Relaxed structures: Pnnm NiSb2(010) on Pmc21 ScAlN2(100) [wurtzite (11-20)]

3 cells of NiSb2(010) on 2 of ScAlN2(100), with [100] along [001]; the film is strained by +2.5% and −4.6% in the plane and +1.4% along its normal. The learned potential PET-MAD placed the film on the substrate, for up to three pairs of terminations. DFT then relaxed up to 6 Å on each side of the interface, with the rest of the substrate held and the rest of the film rigid, and the same atoms of each slab alone.

The interface (24 Al, 48 N, 12 Ni, 24 Sb and 24 Sc atoms), relaxed in r2SCAN+rVV10:
132
Lattice="4.9339 0 0 0 11.8311 0 0 0 46.08" pbc="T T F"
N 1.918 2.082 7.098
N 4.385 3.836 7.098
N 1.918 7.997 7.098
N 4.385 9.751 7.098
Al 0.166 2.229 7.407
Al 2.633 3.689 7.407
Al 0.166 8.144 7.407
Al 2.633 9.604 7.407
Sc 2.455 1.004 8.715
Sc 4.923 4.914 8.716
Sc 2.455 6.919 8.715
Sc 4.923 10.83 8.716
N 4.599 1.103 8.802
N 2.132 4.816 8.802
N 4.599 7.018 8.802
N 2.132 10.731 8.802
N 1.971 2.114 10.405
N 4.437 3.802 10.404
N 1.971 8.029 10.405
N 4.437 9.717 10.404
Al 0.088 2.025 10.457
Al 2.554 3.891 10.456
Al 0.088 7.941 10.457
Al 2.554 9.806 10.456
Sc 2.464 1.038 12.084
N 4.626 1.085 12.084
N 2.159 4.83 12.084
Sc 4.931 4.878 12.084
Sc 2.464 6.953 12.084
N 4.626 7.001 12.084
N 2.159 10.746 12.084
Sc 4.931 10.793 12.084
Al 0.092 2.013 13.745
N 1.97 2.132 13.745
N 4.437 3.784 13.745
Al 2.559 3.903 13.745
Al 0.092 7.928 13.745
N 1.97 8.047 13.745
N 4.437 9.7 13.745
Al 2.559 9.818 13.745
Sc 2.464 1.038 15.405
N 4.626 1.085 15.405
N 2.159 4.83 15.405
Sc 4.931 4.878 15.405
Sc 2.464 6.953 15.405
N 4.626 7.001 15.405
N 2.159 10.746 15.405
Sc 4.931 10.793 15.405
Al 0.092 2.013 17.066
N 1.97 2.132 17.066
N 4.437 3.784 17.066
Al 2.559 3.903 17.066
Al 0.092 7.928 17.066
N 1.97 8.047 17.066
N 4.437 9.7 17.066
Al 2.559 9.818 17.066
Sc 2.464 1.038 18.727
N 4.626 1.085 18.727
N 2.159 4.83 18.727
Sc 4.931 4.878 18.727
Sc 2.464 6.953 18.727
N 4.626 7.001 18.727
N 2.159 10.746 18.727
Sc 4.931 10.793 18.727
Al 0.092 2.013 20.388
N 1.97 2.132 20.388
N 4.437 3.784 20.388
Al 2.559 3.903 20.388
Al 0.092 7.928 20.388
N 1.97 8.047 20.388
N 4.437 9.7 20.388
Al 2.559 9.818 20.388
N 4.611 0.97 21.92
N 4.598 6.947 21.935
Sc 2.459 0.925 21.982
Sc 2.455 6.908 21.99
N 2.142 4.777 22.11
Sc 4.881 4.83 22.145
N 2.145 10.647 22.117
Sc 4.901 10.701 22.14
Al 0.069 1.804 23.595
Al 2.528 3.684 23.648
Al 0.052 7.755 23.632
N 1.937 1.941 23.657
N 4.399 3.562 23.741
N 1.926 7.923 23.706
N 4.41 9.534 23.839
Al 2.533 9.681 23.758
N 4.516 6.431 24.869
N 4.514 0.685 24.994
Sc 2.465 6.546 25.11
Sc 2.533 0.965 25.34
N 2.035 4.466 25.354
N 2.078 10.703 25.397
Sc 4.825 4.573 25.472
Sc 4.844 10.637 25.509
Sb 2.477 3.474 27.274
Sb 2.461 10.858 27.534
Sb 2.461 7.261 27.771
Ni 3.584 1.217 28.317
Ni 3.658 5.198 28.594
Ni 3.716 9.139 28.696
Sb 0.099 3.186 29.152
Sb 0.134 7.139 29.34
Sb 0.105 11.157 29.266
Sb 2.502 1.298 30.609
Sb 2.513 5.187 30.783
Sb 2.521 9.153 30.843
Ni 1.149 3.22 31.605
Ni 1.172 11.159 31.626
Ni 1.161 7.171 31.692
Sb 4.705 1.278 32.494
Sb 4.734 5.184 32.561
Sb 4.755 9.184 32.581
Sb 2.262 3.243 33.913
Sb 2.262 7.187 33.913
Sb 2.262 11.13 33.913
Ni 3.62 1.27 34.815
Ni 3.62 5.214 34.815
Ni 3.62 9.158 34.815
Sb 0.041 3.242 35.689
Sb 0.041 7.186 35.689
Sb 0.041 11.13 35.689
Sb 2.672 1.266 37.27
Sb 2.672 5.209 37.27
Sb 2.672 9.153 37.27
Ni 1.185 3.237 37.848
Ni 1.185 7.18 37.848
Ni 1.185 11.124 37.848
Sb 0.081 1.266 38.974
Sb 0.081 5.209 38.974
Sb 0.081 9.153 38.974

The strained slab of Pnnm NiSb2(010) alone (12 Ni and 24 Sb atoms), relaxed in r2SCAN+rVV10:
36
Lattice="4.9339 0 0 0 11.8311 0 0 0 25.6" pbc="T T F"
Sb 2.566 3.233 7.082
Sb 2.566 7.177 7.082
Sb 2.566 11.121 7.082
Ni 3.693 1.261 8.165
Ni 3.693 5.205 8.165
Ni 3.693 9.149 8.165
Sb 0.231 3.233 8.751
Sb 0.231 7.177 8.751
Sb 0.231 11.12 8.751
Sb 2.5 1.261 10.297
Sb 2.5 5.205 10.297
Sb 2.5 9.149 10.297
Ni 1.154 3.233 11.221
Ni 1.154 7.177 11.221
Ni 1.154 11.121 11.221
Sb 4.707 1.262 12.118
Sb 4.707 5.205 12.118
Sb 4.707 9.149 12.118
Sb 2.251 3.234 13.484
Sb 2.251 7.177 13.484
Sb 2.251 11.121 13.484
Ni 3.609 1.261 14.386
Ni 3.609 5.205 14.386
Ni 3.609 9.148 14.386
Sb 0.03 3.233 15.26
Sb 0.03 7.177 15.26
Sb 0.03 11.12 15.26
Sb 2.661 1.256 16.841
Sb 2.661 5.2 16.841
Sb 2.661 9.144 16.841
Ni 1.174 3.227 17.419
Ni 1.174 7.171 17.419
Ni 1.174 11.115 17.419
Sb 0.07 1.256 18.544
Sb 0.07 5.2 18.544
Sb 0.07 9.143 18.544

The interface (24 Al, 48 N, 12 Ni, 24 Sb and 24 Sc atoms), relaxed in r2SCAN+rVV10:
132
Lattice="4.9339 0 0 0 11.8311 0 0 0 44.8" pbc="T T F"
Sc 2.434 1.011 6.556
Sc 4.901 4.91 6.558
Sc 2.434 6.927 6.556
Sc 4.901 10.825 6.558
N 4.542 0.983 6.692
N 2.078 4.938 6.692
N 4.542 6.899 6.692
N 2.078 10.853 6.692
Al 0.052 1.985 8.236
N 1.951 2.125 8.194
N 4.422 3.794 8.194
Al 2.521 3.933 8.235
Al 0.052 7.901 8.236
N 1.951 8.04 8.194
N 4.422 9.71 8.194
Al 2.521 9.849 8.235
Sc 2.454 1.039 9.896
N 4.621 1.086 9.922
N 2.154 4.832 9.923
Sc 4.924 4.878 9.898
Sc 2.454 6.955 9.896
N 4.621 7.002 9.922
N 2.154 10.748 9.923
Sc 4.924 10.793 9.898
Al 0.092 2.013 11.56
N 1.97 2.132 11.56
N 4.437 3.784 11.56
Al 2.559 3.903 11.56
Al 0.092 7.928 11.56
N 1.97 8.047 11.56
N 4.437 9.7 11.56
Al 2.559 9.818 11.56
Sc 2.464 1.038 13.221
N 4.626 1.085 13.221
N 2.159 4.83 13.221
Sc 4.931 4.878 13.221
Sc 2.464 6.953 13.221
N 4.626 7.001 13.221
N 2.159 10.746 13.221
Sc 4.931 10.793 13.221
Al 0.092 2.013 14.882
N 1.97 2.132 14.882
N 4.437 3.784 14.882
Al 2.559 3.903 14.882
Al 0.092 7.928 14.882
N 1.97 8.047 14.882
N 4.437 9.7 14.882
Al 2.559 9.818 14.882
Sc 2.464 1.038 16.543
N 4.626 1.085 16.543
N 2.159 4.83 16.543
Sc 4.931 4.878 16.543
Sc 2.464 6.953 16.543
N 4.626 7.001 16.543
N 2.159 10.746 16.543
Sc 4.931 10.793 16.543
Al 0.092 2.013 18.204
N 1.97 2.132 18.204
N 4.437 3.784 18.204
Al 2.559 3.903 18.204
Al 0.092 7.928 18.204
N 1.97 8.047 18.204
N 4.437 9.7 18.204
Al 2.559 9.818 18.204
Sc 2.464 1.038 19.865
N 4.626 1.085 19.865
N 2.159 4.83 19.865
Sc 4.931 4.878 19.865
Sc 2.464 6.953 19.865
N 4.626 7.001 19.865
N 2.159 10.746 19.865
Sc 4.931 10.793 19.865
Al 0.104 2 21.505
N 4.444 3.761 21.491
Al 2.567 3.879 21.495
Al 0.075 7.956 21.502
N 1.959 8.052 21.523
Al 2.548 9.814 21.5
N 1.991 2.093 21.556
N 4.435 9.753 21.583
N 2.135 4.824 23.115
Sc 4.917 4.91 23.145
N 4.532 7.027 23.09
Sc 2.479 1.018 23.233
N 4.659 1.035 23.151
Sc 2.404 6.91 23.203
N 2.115 10.729 23.184
Sc 4.892 10.78 23.307
Al 2.465 9.575 24.577
Al 0.163 2.132 24.666
N 4.447 3.804 24.683
Al 2.63 3.903 24.685
Al 4.921 7.825 24.747
N 1.784 7.96 24.831
N 1.989 2.162 24.873
N 4.271 9.602 25.003
Sb 3.353 1.745 26.656
Sb 3.648 6.074 26.677
Sb 3.721 9.859 27.093
Ni 2.447 3.939 27.729
Ni 2.4 7.877 27.927
Ni 2.344 11.765 27.934
Sb 0.964 1.99 28.547
Sb 0.979 5.869 28.504
Sb 1.061 9.816 28.78
Sb 3.539 3.922 30
Sb 3.53 0.041 30.092
Sb 3.522 7.833 30.115
Ni 4.891 5.883 30.946
Ni 4.903 1.988 30.979
Ni 4.863 9.845 31.006
Sb 1.309 0 31.892
Sb 1.335 3.948 31.853
Sb 1.3 7.85 31.899
Sb 3.779 1.961 33.246
Sb 3.779 5.905 33.246
Sb 3.779 9.848 33.246
Ni 2.421 3.932 34.148
Ni 2.421 7.876 34.148
Ni 2.421 11.819 34.148
Sb 1.066 1.96 35.023
Sb 1.066 5.904 35.023
Sb 1.066 9.848 35.023
Sb 3.369 3.927 36.604
Sb 3.369 7.871 36.604
Sb 3.369 11.815 36.604
Ni 4.856 1.955 37.182
Ni 4.856 5.898 37.182
Ni 4.856 9.842 37.182
Sb 1.027 3.927 38.307
Sb 1.027 7.871 38.307
Sb 1.027 11.815 38.307
